Relaxed crystal structures

Ru2Ge3 (Pbcn), relaxed in r2SCAN:
{"group": "Pbcn", "cell": {"a": 11.462, "b": 9.248, "c": 5.726}, "sites": [["Ru", "4c", 0, 0.0434, 0.25], ["Ru", "4c", 0, 0.5741, 0.25], ["Ru", "8d", 0.2462, 0.1877, 0.2414], ["Ge", "8d", 0.074, 0.2158, 0.9591], ["Ge", "8d", 0.1344, 0.3989, 0.4025], ["Ge", "8d", 0.1749, 0.0666, 0.5878]]}

Ru2Ge3 (Pbcn), relaxed in LDA:
{"group": "Pbcn", "cell": {"a": 11.321, "b": 9.16, "c": 5.659}, "sites": [["Ru", "4c", 0, 0.0442, 0.25], ["Ru", "4c", 0, 0.5732, 0.25], ["Ru", "8d", 0.2468, 0.1873, 0.24], ["Ge", "8d", 0.0736, 0.2169, 0.9602], ["Ge", "8d", 0.1341, 0.3977, 0.4006], ["Ge", "8d", 0.175, 0.0666, 0.587]]}
